Relaxed structures from a DFT study of interstitial H in amorphous In-Sn-Zn oxide (In:Sn:Zn = 1:1:1)

They can include metastable forms and reference structures, such as a clean host or a free molecule. Learned potentials proposed many of the starting structures, and made any amorphous part.

A periodic cell (HIn20O90Sn20Zn20, charge +1), relaxed in r2SCAN:
151
Lattice="12.3879 0 0 0 12.3879 0 0 0 12.3879" pbc="T T T"
Zn 5.095 0.047 0.002
O 3.399 5.568 0.094
O 12.084 0.464 0.172
Sn 1.493 1.403 0.163
In 10.763 6.849 0.21
O 2.96 12.352 0.152
O 2.65 3.046 0.34
O 0.047 3.236 0.32
Sn 1.497 4.799 0.394
O 4.612 10.312 0.363
In 7.441 1.989 0.46
O 7.317 12.315 0.482
O 5.429 7.447 0.857
O 9.649 1.814 0.994
O 11.788 8.759 0.959
O 9.931 11.014 1.033
O 0.356 6.338 1.122
Sn 7.394 7.342 1.382
O 10.327 4.57 1.692
Sn 1.255 8.323 1.718
O 1.881 10.267 1.677
Sn 10.861 0.281 1.755
O 4.625 4.251 1.937
O 9.513 7.337 1.938
Zn 4.204 6.272 2.013
Zn 5.11 9.306 2.002
In 8.071 11.104 2.05
O 1.687 1.267 2.192
O 7.46 5.513 2.178
Zn 11.949 3.567 2.307
O 7.152 9.14 2.266
O 4.406 1.089 2.474
O 7.147 2.491 2.458
O 1.41 4.258 2.52
In 3.058 11.869 2.508
Zn 10.726 8.882 2.591
O 2.448 7.014 2.809
In 3.213 2.87 2.935
O 11.31 1.982 3.058
Zn 6.215 4.354 3.208
O 11.909 11.668 3.155
O 9.375 0.132 3.265
In 9.115 2.213 3.31
Sn 9.232 5.7 3.252
O 0.006 8.103 3.413
O 4.148 10.228 3.441
O 6.671 11.769 3.389
In 0.574 5.979 3.471
Sn 6.033 1.278 3.714
O 9.634 9.894 3.742
O 5.069 6.976 3.752
In 0.575 0.988 4.028
O 8.858 4.002 4.19
O 10.988 5.737 4.214
O 5.038 3.027 4.291
Zn 8.079 9.015 4.263
O 8.114 7.088 4.386
O 2.181 12.004 4.521
O 2.117 2.286 4.743
Sn 10.524 11.429 4.733
Zn 5.533 10.871 4.759
O 7.686 1.717 4.969
In 3.267 6.942 4.951
Zn 2.828 10.162 4.984
O 5.054 0.402 5.201
O 6.42 5.016 5.339
O 3.251 4.873 5.38
Sn 6.313 7.101 5.445
O 6.584 9.329 5.42
In 0.091 8.399 5.529
O 2.092 8.541 5.478
O 11.601 0.613 5.603
O 0.799 5.864 5.594
O 11.963 10.362 5.695
Sn 3.261 0.744 5.94
In 8.028 3.568 6.099
In 1.615 3.789 6.231
Sn 4.863 3.952 6.154
O 11.898 3.479 6.255
Sn 11.227 5.405 6.307
Zn 8.018 0.507 6.413
O 9.315 11.453 6.361
O 4.578 7.406 6.461
O 3.72 11.099 6.461
O 11.037 7.483 6.637
O 9.311 5.066 6.702
O 3.633 2.524 6.948
Zn 10.985 1.917 6.953
In 0.33 11.713 7.076
O 1.725 0.848 7.264
O 6.32 3.063 7.288
O 7.007 7.315 7.347
Zn 6.673 9.875 7.298
O 6.654 11.881 7.336
O 9.096 2.127 7.375
Zn 8.249 6.022 7.94
O 4.702 5.059 8.028
H 8.606 8.871 8.096
O 1.617 10.459 8.123
O 11.358 0.352 8.339
O 11.592 5.642 8.342
Zn 5.165 7.471 8.349
O 1.596 3.78 8.364
Sn 3.553 10.75 8.411
O 5.201 9.609 8.546
In 9.736 11.242 8.492
O 8.25 9.593 8.646
O 11.187 9.665 8.572
Sn 11.158 7.621 8.702
O 4.114 0.321 8.775
In 2.624 1.924 8.924
Sn 6.191 0.361 9.03
O 9.26 7.141 9.132
Sn 5.835 3.862 9.181
O 7.774 4.551 9.233
In 2.904 5.072 9.276
In 8.746 2.454 9.44
O 8.291 0.25 9.451
Zn 0.574 9.763 9.526
O 0.499 7.839 9.649
O 6.605 2.141 9.816
O 3.649 6.92 9.839
Zn 12.062 4.686 9.882
O 3.945 3.338 10.097
O 6.271 7.76 10.242
O 3.391 10.046 10.322
In 11.701 0.669 10.396
O 10.686 2.556 10.389
O 1.296 1.405 10.516
Sn 8.309 8.252 10.497
O 10.236 11.526 10.652
O 5.895 11.749 10.684
O 1.306 5.259 10.812
Zn 1.934 7.311 10.761
In 5.52 9.701 10.827
Zn 7.803 5.143 11.134
O 5.804 4.871 11.151
O 10.283 8.38 11.152
O 0.696 10.671 11.213
Zn 8.217 11.633 11.239
O 10.746 5.202 11.319
Zn 4.917 6.727 11.391
O 8.425 3.383 11.65
O 7.629 9.766 11.558
In 11.149 10.145 11.91
O 8.227 6.793 11.999
Sn 2.541 10.375 12.1
O 5.433 2.019 12.342
Sn 10.379 3.459 12.276
Sn 4.49 3.746 12.266
O 2.259 8.328 12.346

A periodic cell (HIn20O90Sn20Zn20, charge +1), relaxed in HSE06:
151
Lattice="12.3879 0 0 0 12.3879 0 0 0 12.3879" pbc="T T T"
O 3.387 5.543 0.098
O 12.078 0.48 0.182
Sn 1.489 1.392 0.154
In 10.766 6.862 0.223
O 2.941 12.338 0.153
O 2.628 3.038 0.303
O 0.027 3.249 0.309
O 4.606 10.31 0.335
Sn 1.487 4.788 0.39
In 7.428 1.99 0.487
O 7.346 12.328 0.467
O 5.432 7.438 0.879
O 9.65 1.82 1.032
O 11.796 8.757 0.968
O 0.357 6.334 1.105
O 9.949 11.028 1.054
Sn 7.392 7.333 1.399
O 10.322 4.564 1.697
Sn 1.259 8.312 1.706
O 1.907 10.243 1.678
Sn 10.87 0.293 1.773
O 4.603 4.226 1.932
O 9.511 7.317 1.938
Zn 4.189 6.259 2.013
Zn 5.12 9.309 1.958
In 8.083 11.117 2.03
O 1.69 1.271 2.181
O 7.462 5.511 2.186
O 7.176 9.143 2.243
Zn 11.944 3.553 2.297
O 4.401 1.081 2.48
O 7.14 2.483 2.475
O 1.403 4.26 2.504
In 3.057 11.865 2.504
Zn 10.729 8.87 2.598
O 2.439 7.012 2.803
In 3.211 2.848 2.932
O 11.319 1.972 3.069
Zn 6.191 4.36 3.215
Sn 9.236 5.681 3.244
O 11.912 11.679 3.165
O 9.391 0.126 3.281
In 9.106 2.196 3.315
O 0.019 8.095 3.403
O 4.165 10.226 3.415
O 6.693 11.796 3.352
In 0.577 5.978 3.458
Sn 6.026 1.28 3.721
O 5.064 6.923 3.774
O 9.666 9.883 3.779
In 0.587 0.982 4.027
O 8.892 3.986 4.19
O 10.99 5.742 4.199
O 5.024 3.013 4.298
Zn 8.104 8.995 4.269
O 8.101 7.07 4.369
O 2.198 12.009 4.503
O 2.118 2.288 4.74
Zn 5.58 10.85 4.683
Sn 10.539 11.436 4.742
O 7.675 1.726 4.971
In 3.277 6.921 4.965
Zn 2.873 10.16 4.986
O 5.042 0.357 5.164
O 6.418 4.996 5.332
O 3.267 4.869 5.428
Sn 6.32 7.078 5.449
O 6.601 9.324 5.42
In 0.114 8.435 5.49
O 2.11 8.531 5.45
O 11.62 0.614 5.603
O 0.805 5.833 5.563
O 11.977 10.38 5.711
Sn 3.269 0.734 5.927
In 8.042 3.582 6.09
In 1.616 3.791 6.216
Sn 4.875 3.93 6.164
O 11.907 3.493 6.268
Sn 11.238 5.407 6.28
Zn 8.031 0.531 6.429
O 9.337 11.482 6.369
O 4.594 7.41 6.453
O 3.678 11.122 6.489
O 11.089 7.489 6.597
O 9.327 5.08 6.69
Zn 10.994 1.921 6.95
O 3.688 2.472 6.937
In 0.337 11.732 7.09
O 1.737 0.852 7.251
O 6.351 3.092 7.292
O 7.012 7.27 7.339
Zn 6.657 9.919 7.289
O 6.641 11.921 7.339
O 9.105 2.151 7.378
O 4.711 5.033 8.034
Zn 8.278 6.012 7.968
H 8.581 8.874 8.1
O 1.601 10.484 8.16
O 1.66 3.772 8.325
O 11.585 5.668 8.318
Zn 5.18 7.485 8.339
O 11.361 0.348 8.351
Sn 3.533 10.77 8.428
O 5.182 9.637 8.538
In 9.738 11.243 8.494
Sn 11.158 7.643 8.64
O 8.236 9.605 8.635
O 11.172 9.665 8.568
O 4.107 0.318 8.809
In 2.624 1.919 8.912
Sn 6.181 0.364 9.035
O 9.277 7.187 9.134
Sn 5.844 3.863 9.184
O 7.779 4.542 9.262
In 2.924 5.051 9.279
O 8.287 0.248 9.439
In 8.732 2.444 9.435
Zn 0.554 9.759 9.544
O 0.436 7.833 9.687
O 6.605 2.14 9.798
O 3.639 6.901 9.837
Zn 12.032 4.829 9.922
O 3.954 3.326 10.093
O 6.259 7.782 10.238
O 3.384 10.053 10.324
In 11.682 0.682 10.405
O 10.613 2.515 10.436
O 1.285 1.39 10.512
Sn 8.3 8.258 10.509
Zn 1.927 7.308 10.744
O 10.249 11.52 10.65
O 5.885 11.762 10.679
O 1.314 5.258 10.811
In 5.516 9.72 10.805
O 5.782 4.86 11.152
Zn 7.778 5.13 11.172
O 10.228 8.4 11.228
O 0.689 10.643 11.245
Zn 8.223 11.64 11.223
O 10.714 5.208 11.35
Zn 4.921 6.723 11.388
O 7.609 9.785 11.519
O 8.405 3.389 11.707
In 11.14 10.147 11.929
O 8.173 6.808 12.001
Sn 2.538 10.361 12.102
O 5.431 2.031 12.346
Sn 10.358 3.455 12.293
Sn 4.469 3.738 12.259
O 2.252 8.323 12.339
Zn 5.069 0.063 12.364

A periodic cell (HIn20O90Sn20Zn20, charge +1), relaxed in r2SCAN:
151
Lattice="12.3879 0 0 0 12.3879 0 0 0 12.3879" pbc="T T T"
Zn 5.111 0.023 0.03
O 3.399 5.555 0.073
In 10.745 6.889 0.141
O 12.098 0.459 0.157
Sn 1.509 1.388 0.158
O 2.972 12.341 0.162
O 2.651 3.039 0.328
O 0.04 3.232 0.309
In 7.443 1.991 0.436
Sn 1.492 4.793 0.379
O 4.616 10.301 0.413
O 7.288 12.317 0.522
O 5.426 7.455 0.82
O 9.645 1.819 0.964
O 11.799 8.755 0.953
O 0.346 6.33 1.105
O 9.932 11.002 1.071
Sn 7.409 7.402 1.26
Sn 10.853 0.303 1.717
O 10.298 4.548 1.682
Sn 1.26 8.296 1.704
O 1.914 10.233 1.696
O 4.639 4.252 1.919
O 9.514 7.359 1.903
Zn 4.237 6.276 1.997
O 7.439 5.585 2.138
Zn 5.106 9.291 2.084
In 8.05 11.102 2.065
O 1.705 1.269 2.192
Zn 11.938 3.574 2.286
O 7.153 9.126 2.299
O 7.153 2.468 2.444
O 4.421 1.07 2.489
O 1.406 4.247 2.506
In 3.073 11.851 2.525
Zn 10.723 8.861 2.576
O 2.453 6.989 2.795
In 3.226 2.869 2.924
O 11.306 1.988 3.051
O 11.96 11.694 3.089
Zn 6.261 4.333 3.157
Sn 9.209 5.723 3.209
O 9.397 0.136 3.257
In 9.121 2.229 3.306
O 0.006 8.086 3.402
In 0.561 5.963 3.455
O 4.194 10.264 3.513
O 6.707 11.749 3.484
Sn 6.044 1.26 3.725
O 5.072 7.079 3.73
O 9.653 9.869 3.767
In 0.582 1.013 4.026
O 8.769 4.032 4.138
O 10.968 5.707 4.185
Zn 8.055 8.963 4.18
O 5.056 3.037 4.266
O 8.138 7.065 4.426
O 2.173 12.009 4.529
Sn 10.603 11.424 4.619
O 2.115 2.294 4.743
In 3.269 6.951 4.92
Zn 5.565 10.891 4.946
O 7.709 1.732 4.962
Zn 2.834 10.156 4.987
O 5.081 0.459 5.266
O 6.387 5.051 5.337
O 3.235 4.877 5.353
Sn 6.313 7.124 5.441
In 0.086 8.386 5.514
O 2.083 8.537 5.467
O 6.711 9.365 5.511
O 11.556 0.586 5.59
O 0.778 5.855 5.579
O 11.962 10.361 5.665
Sn 3.251 0.736 5.947
In 8.006 3.616 6.076
Sn 4.843 3.952 6.127
H 8.605 10.732 6.124
O 11.875 3.467 6.239
In 1.597 3.798 6.226
Sn 11.211 5.409 6.289
O 9.27 11.422 6.29
O 4.57 7.418 6.44
O 3.757 11.089 6.447
Zn 7.921 0.64 6.508
O 11.013 7.495 6.606
O 9.297 5.08 6.697
Zn 10.967 1.912 6.947
O 3.61 2.526 6.946
In 0.295 11.665 7.114
O 6.308 3.062 7.242
O 1.705 0.81 7.268
O 9.072 2.13 7.364
O 6.97 7.341 7.375
O 6.736 11.805 7.356
Zn 6.879 9.526 7.509
Zn 8.258 6.072 7.939
O 4.678 5.048 8.009
O 1.649 10.436 8.117
O 11.286 0.316 8.328
O 11.608 5.666 8.303
O 1.571 3.757 8.356
Zn 5.079 7.437 8.355
Sn 3.59 10.715 8.402
O 11.242 9.71 8.522
O 5.204 9.557 8.555
Sn 11.127 7.654 8.671
In 9.699 11.178 8.667
O 4.142 0.287 8.775
In 2.628 1.9 8.915
O 8.207 9.742 8.941
Sn 6.221 0.29 9.04
Sn 5.817 3.842 9.15
O 7.753 4.539 9.188
O 9.291 7.075 9.185
In 2.881 5.047 9.269
In 8.724 2.462 9.447
O 8.308 0.292 9.521
Zn 0.614 9.746 9.538
O 0.48 7.83 9.624
O 6.568 2.117 9.771
Zn 12.05 4.702 9.845
O 3.626 6.904 9.818
O 3.929 3.323 10.082
O 6.274 7.741 10.248
O 3.42 10.047 10.338
In 11.688 0.703 10.384
O 10.69 2.586 10.36
Sn 8.324 8.328 10.427
O 1.298 1.389 10.507
Zn 1.908 7.3 10.745
O 10.243 11.565 10.735
O 5.951 11.694 10.713
O 1.296 5.255 10.797
In 5.528 9.651 10.875
O 5.801 4.856 11.12
Zn 7.802 5.171 11.072
O 10.31 8.445 11.107
O 0.726 10.655 11.222
O 10.767 5.211 11.304
Zn 8.139 11.541 11.278
Zn 4.909 6.709 11.367
O 8.417 3.394 11.62
O 7.608 9.65 11.768
O 8.293 6.796 11.935
In 11.181 10.17 11.938
Sn 2.565 10.358 12.115
Sn 4.491 3.739 12.245
O 5.431 2.008 12.33
Sn 10.374 3.479 12.254
O 2.26 8.309 12.332

A periodic cell (HIn20O90Sn20Zn20, charge +1), relaxed in HSE06:
151
Lattice="12.3879 0 0 0 12.3879 0 0 0 12.3879" pbc="T T T"
Zn 5.096 0.045 0.003
Sn 1.509 1.378 0.147
O 3.383 5.537 0.074
O 12.092 0.486 0.167
In 10.744 6.91 0.153
O 2.957 12.33 0.162
O 2.624 3.037 0.286
O 0.018 3.252 0.298
Sn 1.478 4.786 0.375
O 4.61 10.303 0.381
In 7.429 2.004 0.469
O 7.298 12.339 0.51
O 5.43 7.442 0.846
O 9.642 1.828 1.003
O 11.803 8.759 0.967
O 0.346 6.333 1.087
O 9.938 11.033 1.078
Sn 7.404 7.37 1.292
Sn 10.861 0.319 1.732
O 10.294 4.538 1.694
Sn 1.263 8.29 1.693
O 1.941 10.213 1.695
O 4.607 4.229 1.915
O 9.51 7.329 1.909
Zn 4.211 6.264 1.994
Zn 5.122 9.307 2.027
In 8.058 11.117 2.038
O 1.712 1.277 2.179
O 7.446 5.561 2.152
Zn 11.936 3.558 2.278
O 7.18 9.125 2.271
O 4.419 1.065 2.493
O 7.148 2.471 2.468
O 1.398 4.255 2.49
In 3.078 11.849 2.518
Zn 10.726 8.831 2.593
O 2.443 6.992 2.79
In 3.221 2.846 2.924
O 11.316 1.976 3.06
O 11.961 11.701 3.092
Zn 6.22 4.342 3.17
Sn 9.217 5.694 3.21
O 9.412 0.129 3.272
In 9.114 2.209 3.317
In 0.564 5.965 3.443
O 0.024 8.081 3.396
O 6.725 11.772 3.442
O 4.213 10.257 3.483
Sn 6.038 1.264 3.73
O 5.069 7.001 3.756
O 9.68 9.858 3.791
In 0.594 1.003 4.02
O 8.839 4.009 4.163
O 10.972 5.729 4.178
Zn 8.074 8.946 4.172
O 5.039 3.022 4.276
O 8.122 7.044 4.402
O 2.192 12.013 4.505
Sn 10.619 11.424 4.621
O 2.111 2.295 4.739
In 3.279 6.924 4.935
Zn 5.607 10.872 4.869
O 7.695 1.74 4.966
Zn 2.876 10.149 4.981
O 5.068 0.41 5.226
O 6.392 5.025 5.335
O 3.251 4.869 5.401
Sn 6.32 7.096 5.443
O 2.104 8.524 5.444
In 0.113 8.414 5.484
O 6.72 9.35 5.496
O 11.572 0.583 5.585
O 0.784 5.828 5.55
O 11.978 10.374 5.675
Sn 3.257 0.72 5.935
In 8.024 3.626 6.077
Sn 4.855 3.927 6.14
H 8.623 10.751 6.121
In 1.596 3.799 6.209
O 11.88 3.484 6.251
Sn 11.219 5.413 6.268
O 9.285 11.435 6.287
O 4.586 7.409 6.435
Zn 7.939 0.656 6.518
O 3.709 11.107 6.47
O 11.062 7.502 6.575
O 9.31 5.099 6.697
Zn 10.976 1.913 6.941
O 3.662 2.47 6.933
In 0.302 11.678 7.123
O 1.713 0.811 7.252
O 6.336 3.083 7.251
O 9.083 2.147 7.373
O 6.978 7.323 7.363
O 6.735 11.836 7.36
Zn 6.87 9.516 7.502
O 4.688 5.021 8.017
Zn 8.279 6.074 7.969
O 1.632 10.456 8.152
O 11.291 0.309 8.336
O 1.638 3.745 8.314
O 11.611 5.692 8.281
Zn 5.074 7.448 8.351
Sn 3.57 10.733 8.413
O 5.184 9.577 8.544
O 11.228 9.705 8.52
Sn 11.126 7.672 8.62
In 9.702 11.176 8.682
O 4.134 0.283 8.794
In 2.63 1.891 8.897
O 8.218 9.733 8.922
Sn 6.212 0.297 9.033
Sn 5.827 3.842 9.156
O 7.755 4.534 9.216
O 9.314 7.112 9.2
In 2.899 5.025 9.272
O 8.304 0.288 9.518
In 8.712 2.452 9.451
Zn 0.591 9.745 9.558
O 0.411 7.828 9.68
O 6.571 2.115 9.754
O 3.616 6.883 9.81
Zn 12.012 4.842 9.89
O 3.939 3.311 10.078
O 6.259 7.768 10.244
O 3.412 10.054 10.337
In 11.675 0.719 10.389
O 10.626 2.554 10.405
Sn 8.315 8.347 10.438
O 1.291 1.374 10.5
Zn 1.904 7.296 10.732
O 10.266 11.565 10.73
O 5.93 11.718 10.699
O 1.302 5.254 10.793
In 5.525 9.679 10.847
O 5.78 4.849 11.123
Zn 7.785 5.163 11.107
O 10.251 8.474 11.189
O 10.727 5.222 11.338
O 0.719 10.633 11.255
Zn 8.132 11.566 11.262
Zn 4.918 6.71 11.363
O 8.4 3.4 11.669
O 7.583 9.696 11.719
O 8.236 6.819 11.943
In 11.172 10.178 11.962
Sn 2.563 10.349 12.114
Sn 4.467 3.736 12.239
O 5.43 2.029 12.337
Sn 10.354 3.477 12.274
O 2.254 8.308 12.326

A periodic cell (HIn20O90Sn20Zn20, charge -1), relaxed in r2SCAN:
151
Lattice="12.3879 0 0 0 12.3879 0 0 0 12.3879" pbc="T T T"
Zn 5.092 0.025 0.036
O 3.403 5.554 0.107
O 12.056 0.466 0.187
Sn 1.467 1.404 0.177
In 10.724 6.853 0.169
O 2.932 12.348 0.179
O 0.029 3.242 0.319
O 2.64 3.045 0.357
Sn 1.488 4.808 0.396
In 7.434 1.978 0.463
O 4.627 10.36 0.474
O 7.332 12.31 0.502
O 5.427 7.467 0.846
O 9.631 1.81 1.004
O 11.776 8.73 0.954
O 0.322 6.322 1.122
O 9.948 10.95 1.12
Sn 7.413 7.416 1.285
O 10.281 4.574 1.669
Sn 1.234 8.287 1.724
O 1.903 10.221 1.738
Sn 10.841 0.274 1.771
O 4.637 4.25 1.944
O 9.502 7.366 1.922
Zn 4.224 6.281 2.022
Zn 5.119 9.304 2.091
In 8.04 11.09 2.05
O 1.676 1.28 2.195
O 7.425 5.598 2.166
Zn 11.909 3.588 2.29
O 7.162 9.13 2.338
O 4.414 1.089 2.485
O 7.13 2.471 2.465
O 1.383 4.255 2.513
In 3.076 11.866 2.511
Zn 10.707 8.918 2.56
O 2.428 6.976 2.811
In 3.21 2.874 2.924
O 11.287 2.001 3.062
Zn 6.247 4.342 3.197
Sn 9.191 5.735 3.24
O 11.911 11.688 3.172
O 9.366 0.118 3.276
In 9.098 2.209 3.322
O 12.359 8.085 3.408
O 6.678 11.76 3.434
In 0.554 5.965 3.486
O 4.18 10.258 3.513
Sn 6.022 1.262 3.751
O 5.029 7.054 3.76
O 9.705 9.845 3.849
In 0.569 1.018 4.036
O 8.761 4.024 4.147
O 10.957 5.697 4.199
O 5.039 3.021 4.297
Zn 8.11 9.015 4.323
O 8.125 7.087 4.443
O 2.179 12.05 4.477
O 2.12 2.326 4.712
Sn 10.543 11.441 4.765
Zn 5.582 10.864 4.864
O 7.687 1.713 4.978
In 3.231 6.937 4.969
Zn 2.796 10.193 4.965
O 5.032 0.375 5.236
O 6.379 5.05 5.317
O 3.211 4.867 5.407
O 2.049 8.555 5.387
Sn 6.289 7.132 5.458
In 0.049 8.442 5.508
O 6.623 9.323 5.497
O 11.56 0.665 5.592
O 0.778 5.872 5.596
O 12.056 10.438 5.726
Sn 3.23 0.743 5.965
In 8.014 3.595 6.094
Sn 4.842 3.964 6.149
O 11.869 3.502 6.276
In 1.597 3.716 6.282
Sn 11.222 5.436 6.31
Zn 8.025 0.508 6.446
O 9.327 11.449 6.373
O 4.55 7.398 6.473
O 3.485 11.147 6.513
O 11.012 7.514 6.62
O 9.302 5.09 6.697
Zn 10.947 1.949 6.974
O 3.656 2.511 6.964
O 1.59 1.088 7.13
In 0.3 11.825 7.139
O 6.318 3.092 7.249
O 6.685 11.816 7.303
O 9.056 2.151 7.365
O 6.964 7.329 7.377
Zn 6.912 9.706 7.466
Zn 8.239 6.058 7.943
O 4.666 5.021 8.032
H 2.712 8.9 8.022
O 11.242 0.408 8.346
O 11.625 5.701 8.327
O 1.579 3.745 8.409
Zn 5.108 7.569 8.372
Sn 3.406 10.471 8.407
O 11.23 9.706 8.528
In 9.678 11.192 8.527
O 5.292 9.674 8.612
Sn 11.12 7.679 8.701
O 1.507 11.215 8.673
O 4.07 0.214 8.769
In 2.609 1.815 8.935
Sn 6.116 0.245 8.995
O 8.218 9.739 8.951
Sn 5.81 3.824 9.166
O 7.746 4.521 9.211
O 9.284 7.058 9.188
In 2.896 5.039 9.297
In 8.687 2.393 9.444
O 8.258 0.254 9.465
Zn 0.578 9.82 9.536
O 0.504 7.902 9.613
O 6.527 2.076 9.748
O 3.652 6.892 9.847
Zn 12.082 4.737 9.862
O 3.922 3.31 10.121
O 6.271 7.744 10.266
In 11.681 0.655 10.388
O 10.626 2.518 10.406
Sn 8.312 8.326 10.416
O 3.449 9.978 10.441
O 1.252 1.447 10.544
Zn 1.947 7.375 10.717
O 10.219 11.527 10.696
O 5.953 11.73 10.737
O 1.305 5.295 10.82
In 5.537 9.686 10.876
O 5.798 4.852 11.146
Zn 7.799 5.165 11.084
O 10.31 8.399 11.102
Zn 8.124 11.548 11.206
O 10.761 5.185 11.301
O 0.694 10.603 11.33
Zn 4.92 6.714 11.387
O 8.388 3.391 11.654
O 7.615 9.649 11.777
In 11.135 10.143 11.932
O 8.283 6.793 11.953
Sn 2.548 10.349 12.158
O 5.424 2.003 12.35
Sn 10.355 3.451 12.256
Sn 4.482 3.733 12.259
O 2.267 8.286 12.379

A periodic cell (HIn20O90Sn20Zn20, charge -1), relaxed in HSE06:
151
Lattice="12.3879 0 0 0 12.3879 0 0 0 12.3879" pbc="T T T"
Zn 5.065 0.05 0.007
O 3.38 5.534 0.107
O 12.047 0.484 0.199
Sn 1.462 1.392 0.167
In 10.719 6.892 0.179
O 2.914 12.338 0.178
O 2.61 3.041 0.322
O 0.002 3.257 0.31
Sn 1.469 4.799 0.39
O 4.62 10.367 0.442
In 7.414 1.993 0.496
O 7.344 12.337 0.486
O 5.43 7.454 0.875
O 9.626 1.815 1.042
O 11.781 8.742 0.968
O 0.319 6.327 1.101
O 9.951 10.978 1.13
Sn 7.408 7.383 1.322
O 10.276 4.552 1.699
Sn 1.238 8.28 1.707
O 1.927 10.201 1.732
Sn 10.846 0.288 1.79
O 4.604 4.227 1.939
O 9.501 7.337 1.931
Zn 4.197 6.267 2.021
Zn 5.13 9.311 2.032
In 8.039 11.107 2.017
O 1.679 1.283 2.183
O 7.435 5.571 2.178
Zn 11.913 3.564 2.29
O 7.188 9.131 2.304
O 4.411 1.076 2.49
O 7.123 2.469 2.49
O 1.373 4.263 2.497
In 3.079 11.856 2.505
Zn 10.711 8.896 2.578
O 2.419 6.979 2.8
In 3.207 2.848 2.921
O 11.296 1.982 3.073
Zn 6.208 4.348 3.208
Sn 9.204 5.703 3.24
O 11.909 11.692 3.179
O 9.376 0.108 3.294
In 9.09 2.189 3.332
O 12.38 8.079 3.399
O 6.694 11.777 3.396
In 0.559 5.968 3.474
O 4.196 10.243 3.481
Sn 6.016 1.26 3.759
O 5.028 6.98 3.784
O 9.742 9.826 3.89
In 0.581 1.002 4.034
O 8.827 4 4.17
O 10.965 5.718 4.194
O 5.023 3.001 4.304
Zn 8.134 8.988 4.32
O 8.11 7.061 4.418
O 2.198 12.046 4.458
O 2.115 2.324 4.705
Zn 5.62 10.835 4.791
Sn 10.551 11.446 4.773
O 7.673 1.718 4.983
In 3.245 6.911 4.985
Zn 2.839 10.176 4.962
O 5.024 0.327 5.203
O 6.383 5.02 5.31
O 3.235 4.856 5.445
O 2.066 8.534 5.369
Sn 6.298 7.101 5.465
In 0.071 8.48 5.47
O 6.644 9.307 5.492
O 11.577 0.661 5.59
O 0.792 5.824 5.568
O 12.064 10.453 5.739
Sn 3.241 0.723 5.951
In 8.031 3.608 6.092
Sn 4.857 3.933 6.161
O 11.879 3.511 6.287
In 1.601 3.722 6.256
Sn 11.237 5.432 6.288
O 9.348 11.476 6.383
Zn 8.038 0.53 6.461
O 4.567 7.402 6.465
O 3.455 11.147 6.524
O 11.07 7.515 6.583
O 9.323 5.1 6.699
O 3.714 2.448 6.944
Zn 10.956 1.95 6.969
O 1.612 1.069 7.118
In 0.303 11.838 7.149
O 6.351 3.121 7.262
O 6.681 11.854 7.316
O 9.066 2.173 7.371
O 6.969 7.273 7.37
Zn 6.904 9.757 7.455
O 4.669 4.99 8.036
Zn 8.274 6.051 7.98
H 2.72 8.894 8.03
O 11.628 5.723 8.306
O 11.251 0.416 8.355
O 1.658 3.722 8.357
Zn 5.127 7.582 8.362
Sn 3.392 10.472 8.408
O 11.218 9.707 8.52
In 9.682 11.2 8.535
Sn 11.125 7.699 8.636
O 5.283 9.695 8.6
O 1.494 11.188 8.665
O 4.06 0.211 8.78
In 2.609 1.808 8.915
O 8.232 9.735 8.924
Sn 6.096 0.264 8.992
Sn 5.82 3.835 9.176
O 7.753 4.515 9.25
O 9.314 7.101 9.202
In 2.906 5.016 9.3
In 8.673 2.391 9.438
O 8.255 0.263 9.458
Zn 0.551 9.825 9.559
O 6.526 2.083 9.735
O 0.439 7.9 9.661
O 3.64 6.867 9.845
Zn 12.016 4.876 9.918
O 3.932 3.306 10.125
O 6.261 7.775 10.262
In 11.657 0.69 10.396
Sn 8.305 8.355 10.422
O 3.445 9.992 10.436
O 1.242 1.431 10.538
O 10.559 2.509 10.451
Zn 1.941 7.368 10.7
O 10.242 11.536 10.688
O 5.932 11.762 10.724
O 1.298 5.284 10.814
In 5.536 9.72 10.846
Zn 7.781 5.164 11.128
O 5.778 4.85 11.152
O 10.245 8.443 11.186
Zn 8.118 11.58 11.187
O 10.709 5.205 11.351
Zn 4.928 6.72 11.381
O 0.691 10.586 11.356
O 8.367 3.409 11.724
O 7.588 9.706 11.72
O 8.227 6.826 11.963
In 11.129 10.165 11.955
Sn 4.453 3.733 12.249
Sn 2.547 10.341 12.153
Sn 10.328 3.455 12.29
O 5.416 2.025 12.36
O 2.26 8.287 12.366
